Relaxed structures from a DFT study of Cl at the coincidence interface of Ir(111) with Ti-terminated TiN(111)

They can include metastable forms and reference structures, such as a clean host or a free molecule. Learned potentials proposed many of the starting structures, and made any amorphous part.

A periodic cell (ClIr95N39Ti52), relaxed in r2SCAN with the first 42 atoms held:
187
Lattice="10.8748 0 0 -5.4374 9.4178 0 5.4374 -3.1393 22.7769" pbc="T T T"
N 8.325 -2.415 18.509
N 11.258 -1.698 18.538
N 14.237 -1.001 18.509
N 6.295 -0.256 18.518
N 9.211 0.513 18.538
N 12.149 1.181 18.538
N 10.056 3.412 18.509
N 2.066 4.091 18.518
N 7.945 5.579 18.518
N -0.002 6.277 18.484
N 4.222 1.892 18.575
N 7.121 2.71 18.575
N 4.963 4.812 18.575
Ti 12.946 -2.128 19.702
Ti 5.066 -1.48 19.694
Ti 7.995 -0.733 19.702
Ti 10.873 -0.001 19.678
Ti 2.955 0.66 19.691
Ti 5.984 1.402 19.691
Ti 8.822 2.229 19.691
Ti 11.678 2.857 19.702
Ti 3.658 3.531 19.691
Ti 6.664 4.481 19.691
Ti 9.62 5.127 19.694
Ti 1.621 5.767 19.694
Ti 4.53 6.526 19.691
Ir 9.544 -0.803 21.832
Ir 12.232 -0.751 21.832
Ir 10.843 1.551 21.832
Ir -0.002 6.277 21.841
Ir 4.015 -0.765 21.875
Ir 6.721 -0.771 21.879
Ir 8.104 1.493 21.891
Ir 2.676 1.65 21.891
Ir 9.526 3.86 21.875
Ir 1.407 3.979 21.879
Ir 8.178 6.206 21.879
Ir 2.766 6.319 21.875
Ir 5.526 6.272 21.891
Ir 5.365 1.597 22.014
Ir 6.806 3.848 22.014
Ir 4.136 3.97 22.014
Ir -0.038 1.567 1.377
Ir 2.689 1.578 1.366
Ir 5.446 1.579 1.366
Ir 8.146 1.566 1.366
Ir -1.418 3.933 1.403
Ir 1.306 3.906 1.398
Ir 4.052 3.91 1.367
Ir 6.767 3.951 1.365
Ir -2.738 6.334 1.398
Ir -0.015 6.286 1.44
Ir 2.726 6.25 1.405
Ir 5.43 6.3 1.368
Ir 1.384 8.622 1.398
Ir 4.082 8.627 1.379
Ir -4.094 8.665 1.377
Ir -1.355 8.678 1.404
Ir 1.328 0.809 3.583
Ir 4.055 0.813 3.595
Ir 6.783 0.794 3.597
Ir 9.489 0.793 3.585
Ir -0.045 3.147 3.598
Ir 2.691 3.152 3.591
Ir 5.416 3.155 3.591
Ir 8.118 3.151 3.596
Ir -1.396 5.51 3.609
Ir 1.337 5.494 3.609
Ir 4.065 5.496 3.593
Ir 6.771 5.513 3.591
Ir 2.711 7.849 3.594
Ir -2.744 7.883 3.594
Ir -0.018 7.87 3.605
Ir 5.419 7.864 3.591
Ir 2.696 0.032 5.798
Ir 5.422 0.03 5.801
Ir 8.139 0.023 5.802
Ir 10.843 0.021 5.817
Ir 1.324 2.36 5.813
Ir 4.052 2.368 5.809
Ir 6.77 2.379 5.81
Ir 9.48 2.375 5.818
Ir -0.043 4.72 5.803
Ir 2.683 4.708 5.808
Ir 5.397 4.719 5.806
Ir 8.106 4.744 5.813
Ir -1.404 7.099 5.798
Ir 1.332 7.079 5.796
Ir 4.044 7.08 5.813
Ir 6.745 7.099 5.808
Ir 6.801 -0.76 7.991
Ir 9.489 -0.78 8.046
Ir 4.07 -0.724 7.996
Ir 12.202 -0.728 8.02
Ir 2.691 1.601 8.036
Ir 5.424 1.61 8.022
Ir 8.11 1.601 8.035
Ir 1.291 3.922 8.004
Ir 4.039 3.931 8.019
Ir 6.735 3.964 8.017
Ir 9.432 3.977 8.015
Ir -0.061 6.303 7.964
Ir 2.685 6.267 8.004
Ir 5.372 6.292 8.025
Ir 8.065 6.353 8.011
Ir 10.803 1.577 8.053
Ir 1.221 5.494 10.178
Ir -1.444 5.604 10.194
Ir 0.002 7.87 10.155
Ir 2.795 -1.416 10.297
Ir 4.103 0.833 10.287
Ir 6.821 0.768 10.293
Ir 9.466 0.825 10.327
Ir 1.302 0.917 10.339
Ir 2.609 3.13 10.33
Ir -0.147 3.182 10.316
Ir 8.075 3.24 10.325
Ir 3.891 5.412 10.291
Ir 6.692 5.508 10.275
Ir 2.659 7.78 10.258
Ir 5.392 3.168 10.353
Cl 5.855 7.728 10.904
Ti 4.948 -1.439 12.514
Ti 7.96 -0.671 12.481
Ti 10.862 0.064 12.526
Ti 2.892 0.696 12.496
Ti 5.82 1.466 12.489
Ti 8.806 2.133 12.494
Ti 0.917 2.876 12.499
Ti 3.825 3.616 12.497
Ti 6.711 4.26 12.514
Ti 9.685 4.918 12.5
Ti 1.81 5.85 12.488
Ti 4.613 6.467 12.498
Ti 7.595 7.122 12.553
N 9.631 -1.211 13.623
N 12.548 -0.547 13.637
N 0.499 4.586 13.627
N -1.63 6.684 13.64
N 1.249 7.501 13.607
N 4.598 0.232 13.659
N 7.521 0.987 13.672
N 10.497 1.698 13.656
N 2.559 2.392 13.678
N 5.454 3.122 13.707
N 8.39 3.826 13.681
N 3.384 5.29 13.684
N 6.279 5.991 13.676
Ti 6.283 -0.245 14.841
Ti 0.019 6.261 14.819
Ti 2.942 7.014 14.849
Ti 11.293 -1.709 14.861
Ti 3.352 -0.989 14.863
Ti 9.211 0.483 14.865
Ti 12.158 1.182 14.877
Ti 4.204 1.908 14.863
Ti 7.127 2.65 14.871
Ti 10.07 3.352 14.865
Ti 2.125 4.092 14.854
Ti 5.035 4.815 14.868
Ti 7.969 5.521 14.855
N 12.966 -2.194 16.09
N 5.03 -1.461 16.077
N 7.95 -0.721 16.085
N 10.882 -0.011 16.091
N 2.943 0.7 16.1
N 5.868 1.442 16.112
N 8.801 2.173 16.102
N 11.739 2.886 16.092
N 3.778 3.606 16.114
N 6.697 4.337 16.116
N 9.638 5.059 16.083
N 1.686 5.79 16.078
N 4.596 6.512 16.097
Ti 6.693 -1.931 17.325
Ti 9.612 -1.205 17.315
Ti 12.549 -0.506 17.32
Ti 4.615 0.227 17.341
Ti 7.548 0.97 17.328
Ti 10.473 1.69 17.316
Ti 2.512 2.389 17.333
Ti 8.37 3.875 17.345
Ti 0.43 4.585 17.33
Ti 3.338 5.302 17.341
Ti 6.26 6.039 17.335
Ti 9.203 6.749 17.33
Ti 5.439 3.134 17.38

A periodic cell (ClIr95N39Ti52), relaxed in r2SCAN with the first 42 atoms held:
187
Lattice="10.8748 0 0 -5.4374 9.4178 0 5.4374 -3.1393 22.7769" pbc="T T T"
N 8.325 -2.415 18.509
N 11.258 -1.698 18.538
N 14.237 -1.001 18.509
N 6.295 -0.256 18.518
N 9.211 0.513 18.538
N 12.149 1.181 18.538
N 10.056 3.412 18.509
N 2.066 4.091 18.518
N 7.945 5.579 18.518
N -0.002 6.277 18.484
N 4.222 1.892 18.575
N 7.121 2.71 18.575
N 4.963 4.812 18.575
Ti 12.946 -2.128 19.702
Ti 5.066 -1.48 19.694
Ti 7.995 -0.733 19.702
Ti 10.873 -0.001 19.678
Ti 2.955 0.66 19.691
Ti 5.984 1.402 19.691
Ti 8.822 2.229 19.691
Ti 11.678 2.857 19.702
Ti 3.658 3.531 19.691
Ti 6.664 4.481 19.691
Ti 9.62 5.127 19.694
Ti 1.621 5.767 19.694
Ti 4.53 6.526 19.691
Ir 9.544 -0.803 21.832
Ir 12.232 -0.751 21.832
Ir 10.843 1.551 21.832
Ir -0.002 6.277 21.841
Ir 4.015 -0.765 21.875
Ir 6.721 -0.771 21.879
Ir 8.104 1.493 21.891
Ir 2.676 1.65 21.891
Ir 9.526 3.86 21.875
Ir 1.407 3.979 21.879
Ir 8.178 6.206 21.879
Ir 2.766 6.319 21.875
Ir 5.526 6.272 21.891
Ir 5.365 1.597 22.014
Ir 6.806 3.848 22.014
Ir 4.136 3.97 22.014
Ir -0.026 1.56 1.375
Ir 2.7 1.571 1.363
Ir 5.458 1.573 1.364
Ir 8.16 1.558 1.364
Ir -1.407 3.925 1.401
Ir 1.317 3.899 1.397
Ir 4.065 3.903 1.364
Ir 6.778 3.945 1.363
Ir 2.737 6.243 1.402
Ir -2.726 6.327 1.398
Ir -0.003 6.28 1.441
Ir 5.441 6.292 1.365
Ir 1.397 8.614 1.397
Ir 4.095 8.622 1.375
Ir -4.082 8.66 1.374
Ir -1.343 8.672 1.401
Ir 1.348 0.796 3.586
Ir 4.076 0.806 3.59
Ir 6.797 0.789 3.589
Ir 9.507 0.778 3.587
Ir -0.026 3.132 3.591
Ir 2.713 3.138 3.589
Ir 5.433 3.142 3.594
Ir 8.134 3.135 3.591
Ir -1.381 5.497 3.604
Ir 1.363 5.481 3.605
Ir 4.087 5.484 3.59
Ir 6.788 5.499 3.589
Ir 2.734 7.839 3.59
Ir -2.724 7.875 3.59
Ir 0.004 7.866 3.603
Ir 5.442 7.852 3.586
Ir 2.714 0.01 5.809
Ir 5.449 0.009 5.793
Ir 8.166 0.011 5.806
Ir 10.87 0.005 5.815
Ir 1.352 2.342 5.807
Ir 4.079 2.352 5.824
Ir 6.792 2.368 5.823
Ir 9.503 2.358 5.81
Ir -0.013 4.704 5.781
Ir 2.711 4.696 5.794
Ir 5.424 4.71 5.823
Ir 8.137 4.726 5.794
Ir -1.371 7.079 5.779
Ir 1.364 7.066 5.779
Ir 4.077 7.064 5.809
Ir 6.778 7.078 5.807
Ir -0.009 6.285 7.946
Ir 4.104 -0.762 7.98
Ir 6.825 -0.779 7.985
Ir 9.524 -0.797 8.036
Ir 12.236 -0.758 8.036
Ir 5.45 1.58 8.033
Ir 10.846 1.573 8.037
Ir 1.334 3.902 7.987
Ir 4.067 3.911 8.034
Ir 6.777 3.944 8.032
Ir 9.477 3.953 7.981
Ir 2.708 6.246 7.978
Ir 8.131 6.314 7.985
Ir 2.742 1.591 8.059
Ir 8.125 1.594 8.056
Ir 5.426 6.252 8.055
Ir 0.044 7.828 10.148
Ir 4.105 0.731 10.249
Ir 1.294 5.474 10.151
Ir 3.997 5.502 10.249
Ir -1.37 5.565 10.154
Ir 6.887 0.673 10.293
Ir 2.562 3.129 10.295
Ir -0.1 3.161 10.311
Ir 8.185 3.207 10.252
Ir 6.84 5.64 10.293
Ir 2.744 7.768 10.306
Ir -2.668 7.932 10.314
Ir 1.329 0.805 10.357
Ir 9.512 0.765 10.352
Ir 5.452 7.872 10.353
Cl 5.431 3.137 10.966
Ti 4.908 -1.417 12.496
Ti 7.928 -0.677 12.513
Ti 10.873 -0.008 12.51
Ti 2.886 0.724 12.48
Ti 5.831 1.429 12.524
Ti 8.794 2.129 12.478
Ti 0.888 2.877 12.514
Ti 3.76 3.641 12.525
Ti 6.717 4.329 12.524
Ti 9.64 4.944 12.494
Ti 1.77 5.857 12.495
Ti 4.63 6.542 12.479
Ti 7.493 7.194 12.512
N 0.464 4.596 13.615
N -1.682 6.708 13.615
N 1.22 7.508 13.611
N 9.603 -1.194 13.651
N 12.536 -0.513 13.653
N 4.579 0.242 13.671
N 7.515 0.99 13.687
N 10.478 1.688 13.653
N 2.538 2.403 13.686
N 5.436 3.134 13.726
N 8.368 3.837 13.674
N 3.364 5.32 13.675
N 6.255 6.007 13.687
Ti 0 6.272 14.814
Ti 11.274 -1.702 14.873
Ti 3.334 -0.98 14.855
Ti 6.264 -0.245 14.853
Ti 9.203 0.497 14.872
Ti 12.141 1.191 14.874
Ti 4.185 1.915 14.874
Ti 7.117 2.663 14.873
Ti 10.049 3.372 14.855
Ti 2.095 4.107 14.857
Ti 5.006 4.827 14.873
Ti 7.95 5.542 14.855
Ti 2.925 7.011 14.854
N 12.956 -2.186 16.091
N 5.016 -1.458 16.078
N 7.941 -0.716 16.09
N 10.873 -0.004 16.095
N 2.933 0.706 16.102
N 5.858 1.448 16.114
N 8.79 2.182 16.102
N 11.722 2.892 16.091
N 3.764 3.613 16.114
N 6.687 4.345 16.114
N 9.624 5.068 16.078
N 1.668 5.796 16.078
N 4.584 6.516 16.102
Ti 6.685 -1.93 17.328
Ti 9.606 -1.202 17.318
Ti 12.546 -0.501 17.319
Ti 4.61 0.229 17.344
Ti 7.542 0.974 17.335
Ti 10.467 1.695 17.317
Ti 2.508 2.394 17.336
Ti 8.366 3.875 17.344
Ti 0.424 4.587 17.328
Ti 3.332 5.305 17.343
Ti 6.256 6.041 17.335
Ti 9.198 6.75 17.329
Ti 5.436 3.137 17.381

A periodic cell (ClIr95N39Ti52), relaxed in r2SCAN with the first 42 atoms held:
187
Lattice="10.8748 0 0 -5.4374 9.4178 0 5.4374 -3.1393 22.7769" pbc="T T T"
N 8.325 -2.415 18.509
N 11.258 -1.698 18.538
N 14.237 -1.001 18.509
N 6.295 -0.256 18.518
N 9.211 0.513 18.538
N 12.149 1.181 18.538
N 10.056 3.412 18.509
N 2.066 4.091 18.518
N 7.945 5.579 18.518
N -0.002 6.277 18.484
N 4.222 1.892 18.575
N 7.121 2.71 18.575
N 4.963 4.812 18.575
Ti 12.946 -2.128 19.702
Ti 5.066 -1.48 19.694
Ti 7.995 -0.733 19.702
Ti 10.873 -0.001 19.678
Ti 2.955 0.66 19.691
Ti 5.984 1.402 19.691
Ti 8.822 2.229 19.691
Ti 11.678 2.857 19.702
Ti 3.658 3.531 19.691
Ti 6.664 4.481 19.691
Ti 9.62 5.127 19.694
Ti 1.621 5.767 19.694
Ti 4.53 6.526 19.691
Ir 9.544 -0.803 21.832
Ir 12.232 -0.751 21.832
Ir 10.843 1.551 21.832
Ir -0.002 6.277 21.841
Ir 4.015 -0.765 21.875
Ir 6.721 -0.771 21.879
Ir 8.104 1.493 21.891
Ir 2.676 1.65 21.891
Ir 9.526 3.86 21.875
Ir 1.407 3.979 21.879
Ir 8.178 6.206 21.879
Ir 2.766 6.319 21.875
Ir 5.526 6.272 21.891
Ir 5.365 1.597 22.014
Ir 6.806 3.848 22.014
Ir 4.136 3.97 22.014
Ir -0.026 1.558 1.374
Ir 2.701 1.571 1.365
Ir 5.458 1.571 1.367
Ir 8.159 1.557 1.366
Ir -1.405 3.923 1.406
Ir 1.317 3.899 1.402
Ir 4.065 3.902 1.367
Ir 6.78 3.944 1.367
Ir 2.739 6.244 1.407
Ir -2.725 6.324 1.403
Ir -0.003 6.279 1.442
Ir 5.443 6.29 1.367
Ir 1.396 8.612 1.402
Ir 4.097 8.62 1.375
Ir -4.081 8.66 1.373
Ir -1.343 8.671 1.406
Ir 1.349 0.794 3.58
Ir 4.078 0.804 3.599
Ir 6.796 0.786 3.597
Ir 9.508 0.777 3.582
Ir -0.023 3.13 3.603
Ir 2.714 3.139 3.597
Ir 5.434 3.141 3.59
Ir 8.134 3.135 3.599
Ir -1.377 5.496 3.604
Ir 1.361 5.482 3.603
Ir 4.087 5.481 3.598
Ir 6.79 5.497 3.596
Ir 2.735 7.838 3.603
Ir -2.722 7.872 3.603
Ir 0.004 7.862 3.603
Ir 5.443 7.85 3.581
Ir 2.708 0.016 5.811
Ir 5.45 0.013 5.825
Ir 8.17 0.017 5.813
Ir 10.871 0.003 5.812
Ir 1.359 2.336 5.812
Ir 9.502 2.345 5.81
Ir 4.083 2.352 5.822
Ir 6.793 2.368 5.821
Ir -0.012 4.623 5.789
Ir 2.716 4.691 5.825
Ir 5.424 4.705 5.821
Ir 8.133 4.723 5.824
Ir -1.437 7.115 5.79
Ir 1.432 7.104 5.79
Ir 4.089 7.064 5.809
Ir 6.771 7.074 5.814
Cl -0.008 6.279 7.476
Ir 9.529 -0.802 8.046
Ir 12.241 -0.757 8.047
Ir 4.076 -0.685 8.031
Ir 6.863 -0.701 8.034
Ir 2.73 1.567 8.049
Ir 5.459 1.59 8.046
Ir 8.15 1.593 8.047
Ir 10.845 1.571 8.047
Ir 1.388 3.829 8.034
Ir 4.076 3.897 8.046
Ir 6.765 3.942 8.046
Ir 9.429 3.883 8.029
Ir 2.796 6.235 8.026
Ir 5.418 6.271 8.047
Ir 8.047 6.303 8.034
Ir 1.257 5.496 10.132
Ir -1.327 5.582 10.145
Ir 0.048 7.778 10.138
Ir 4.142 0.783 10.328
Ir 6.859 0.784 10.335
Ir 2.675 3.093 10.336
Ir -0.077 3.173 10.281
Ir 8.124 3.209 10.326
Ir 4.028 5.445 10.323
Ir 6.76 5.558 10.337
Ir 2.722 7.776 10.277
Ir -2.662 7.902 10.284
Ir 1.326 0.803 10.366
Ir 9.515 0.759 10.361
Ir 5.434 3.145 10.37
Ir 5.459 7.874 10.366
Ti 4.896 -1.39 12.461
Ti 7.923 -0.669 12.502
Ti 10.872 -0.008 12.512
Ti 2.874 0.733 12.494
Ti 5.8 1.472 12.508
Ti 8.792 2.116 12.492
Ti 0.895 2.878 12.503
Ti 3.813 3.644 12.508
Ti 6.691 4.283 12.509
Ti 9.62 4.925 12.459
Ti 1.792 5.856 12.455
Ti 4.641 6.55 12.494
Ti 7.485 7.19 12.502
N 0.458 4.597 13.59
N -1.683 6.713 13.592
N 1.221 7.506 13.588
N 9.596 -1.19 13.652
N 12.535 -0.517 13.654
N 4.574 0.247 13.673
N 7.507 0.991 13.685
N 10.482 1.692 13.652
N 2.542 2.411 13.685
N 5.435 3.135 13.715
N 8.365 3.833 13.673
N 3.366 5.321 13.673
N 6.256 6.001 13.687
Ti 6.261 -0.243 14.842
Ti 2.096 4.108 14.844
Ti 7.946 5.54 14.845
Ti -0.001 6.272 14.778
Ti 11.276 -1.7 14.874
Ti 3.332 -0.981 14.854
Ti 9.2 0.494 14.873
Ti 12.138 1.194 14.873
Ti 4.185 1.922 14.869
Ti 7.11 2.66 14.867
Ti 10.049 3.373 14.853
Ti 5.01 4.825 14.868
Ti 2.922 7.013 14.851
N 12.958 -2.189 16.087
N 5.015 -1.46 16.069
N 7.937 -0.717 16.087
N 10.872 -0.003 16.097
N 2.932 0.706 16.102
N 5.857 1.447 16.113
N 8.791 2.183 16.102
N 11.723 2.896 16.087
N 3.762 3.615 16.114
N 6.687 4.345 16.114
N 9.625 5.07 16.069
N 1.665 5.797 16.069
N 4.582 6.518 16.102
Ti 6.683 -1.93 17.322
Ti 9.604 -1.202 17.318
Ti 12.546 -0.502 17.319
Ti 4.61 0.23 17.343
Ti 7.54 0.974 17.332
Ti 10.469 1.695 17.317
Ti 2.507 2.395 17.332
Ti 8.365 3.875 17.343
Ti 0.424 4.589 17.323
Ti 3.332 5.305 17.341
Ti 6.257 6.042 17.332
Ti 9.199 6.748 17.323
Ti 5.436 3.138 17.381

A periodic cell (ClIr96N39Ti52), relaxed in r2SCAN with the first 42 atoms held:
188
Lattice="10.8748 0 0 -5.4374 9.4178 0 5.4374 -3.1393 22.7769" pbc="T T T"
N 8.325 -2.415 18.509
N 11.258 -1.698 18.538
N 14.237 -1.001 18.509
N 6.295 -0.256 18.518
N 9.211 0.513 18.538
N 12.149 1.181 18.538
N 10.056 3.412 18.509
N 2.066 4.091 18.518
N 7.945 5.579 18.518
N -0.002 6.277 18.484
N 4.222 1.892 18.575
N 7.121 2.71 18.575
N 4.963 4.812 18.575
Ti 12.946 -2.128 19.702
Ti 5.066 -1.48 19.694
Ti 7.995 -0.733 19.702
Ti 10.873 -0.001 19.678
Ti 2.955 0.66 19.691
Ti 5.984 1.402 19.691
Ti 8.822 2.229 19.691
Ti 11.678 2.857 19.702
Ti 3.658 3.531 19.691
Ti 6.664 4.481 19.691
Ti 9.62 5.127 19.694
Ti 1.621 5.767 19.694
Ti 4.53 6.526 19.691
Ir 9.544 -0.803 21.832
Ir 12.232 -0.751 21.832
Ir 10.843 1.551 21.832
Ir -0.002 6.277 21.841
Ir 4.015 -0.765 21.875
Ir 6.721 -0.771 21.879
Ir 8.104 1.493 21.891
Ir 2.676 1.65 21.891
Ir 9.526 3.86 21.875
Ir 1.407 3.979 21.879
Ir 8.178 6.206 21.879
Ir 2.766 6.319 21.875
Ir 5.526 6.272 21.891
Ir 5.365 1.597 22.014
Ir 6.806 3.848 22.014
Ir 4.136 3.97 22.014
Ir -0.027 1.56 1.359
Ir 2.701 1.571 1.352
Ir 5.458 1.571 1.357
Ir 8.158 1.557 1.353
Ir -1.409 3.922 1.393
Ir 1.318 3.898 1.389
Ir 4.065 3.902 1.358
Ir 6.779 3.943 1.357
Ir 2.74 6.24 1.394
Ir -2.725 6.324 1.391
Ir -0.003 6.279 1.434
Ir 5.443 6.29 1.354
Ir 1.397 8.612 1.389
Ir 4.095 8.619 1.359
Ir -4.079 8.659 1.358
Ir -1.341 8.673 1.393
Ir 1.346 0.792 3.555
Ir 4.075 0.805 3.581
Ir 6.797 0.786 3.578
Ir 9.51 0.774 3.557
Ir -0.024 3.126 3.578
Ir 2.713 3.136 3.578
Ir 5.434 3.139 3.579
Ir 8.134 3.131 3.582
Ir -1.376 5.497 3.592
Ir 1.361 5.481 3.592
Ir 4.09 5.483 3.581
Ir 6.79 5.497 3.578
Ir 2.737 7.838 3.577
Ir -2.726 7.873 3.578
Ir 0.004 7.86 3.591
Ir 5.443 7.854 3.556
Ir 2.71 0.014 5.781
Ir 5.45 0.017 5.783
Ir 8.171 0.01 5.779
Ir 10.87 0.002 5.786
Ir 1.353 2.336 5.779
Ir 9.502 2.346 5.781
Ir 4.08 2.35 5.808
Ir 6.794 2.363 5.807
Ir -0.014 4.692 5.765
Ir 2.721 4.687 5.782
Ir 5.427 4.707 5.807
Ir 8.128 4.718 5.783
Ir -1.375 7.082 5.765
Ir 1.374 7.066 5.764
Ir 4.086 7.064 5.781
Ir 6.775 7.077 5.779
Ir 4.079 -0.744 7.943
Ir 9.475 3.914 7.944
Ir -0.007 6.281 7.893
Ir 2.744 6.255 7.941
Ir 6.845 -0.765 7.952
Ir 9.528 -0.798 8.013
Ir 12.233 -0.759 8.013
Ir 2.724 1.572 8.027
Ir 5.452 1.589 8.023
Ir 8.147 1.58 8.026
Ir 10.848 1.564 8.013
Ir 1.343 3.871 7.95
Ir 4.079 3.901 8.023
Ir 6.768 3.934 8.021
Ir 5.428 6.272 8.024
Ir 8.108 6.317 7.952
Ir 1.41 5.426 9.996
Ir -1.457 5.484 10.001
Ir 0.024 7.936 10
Ir 1.325 0.804 10.344
Ir 4.144 0.775 10.344
Ir 6.851 0.768 10.331
Ir 9.512 0.755 10.342
Ir -0.081 3.147 10.289
Ir 2.666 3.103 10.332
Ir 5.433 3.142 10.345
Ir 8.126 3.21 10.339
Ir 4.025 5.445 10.336
Ir 6.774 5.556 10.334
Ir 2.743 7.783 10.287
Ir -2.681 7.917 10.291
Ir 5.459 7.871 10.343
Cl -0.001 6.274 11.612
Ti 4.84 -1.191 12.492
Ti 7.926 -0.682 12.516
Ti 10.873 -0.007 12.512
Ti 2.849 0.759 12.501
Ti 5.815 1.496 12.518
Ti 8.786 2.083 12.499
Ti 0.883 2.886 12.516
Ti 3.826 3.623 12.516
Ti 6.667 4.284 12.518
Ti 9.484 4.776 12.489
Ti 1.992 5.815 12.484
Ti 4.674 6.559 12.5
Ti 7.499 7.198 12.514
N 9.611 -1.19 13.661
N 12.53 -0.504 13.662
N 4.566 0.324 13.738
N 7.502 0.983 13.704
N 10.476 1.681 13.662
N 2.538 2.422 13.703
N 5.436 3.136 13.741
N 8.306 3.789 13.738
N 0.453 4.564 13.656
N 3.435 5.293 13.737
N 6.267 6.001 13.704
N -1.71 6.737 13.656
N 1.253 7.523 13.655
Ti -0.002 6.274 14.812
Ti 11.283 -1.694 14.883
Ti 3.325 -0.954 14.873
Ti 6.275 -0.229 14.882
Ti 9.204 0.487 14.882
Ti 12.131 1.197 14.881
Ti 4.179 1.933 14.896
Ti 7.106 2.651 14.895
Ti 10.031 3.354 14.873
Ti 2.1 4.093 14.88
Ti 5.021 4.825 14.895
Ti 7.931 5.545 14.881
Ti 2.949 7.008 14.872
N 12.959 -2.183 16.096
N 5.014 -1.457 16.077
N 7.941 -0.72 16.096
N 10.873 -0.003 16.105
N 2.924 0.715 16.12
N 5.853 1.445 16.136
N 8.788 2.172 16.119
N 11.718 2.895 16.096
N 3.762 3.622 16.136
N 6.692 4.344 16.136
N 9.624 5.068 16.077
N 1.668 5.798 16.076
N 4.593 6.521 16.119
Ti 6.685 -1.931 17.329
Ti 9.603 -1.2 17.325
Ti 12.544 -0.502 17.326
Ti 7.545 0.976 17.347
Ti 10.47 1.694 17.325
Ti 2.507 2.391 17.347
Ti 8.368 3.877 17.35
Ti 0.422 4.588 17.329
Ti 3.329 5.306 17.348
Ti 6.253 6.045 17.347
Ti 9.199 6.751 17.33
Ti 4.61 0.228 17.35
Ti 5.436 3.138 17.391
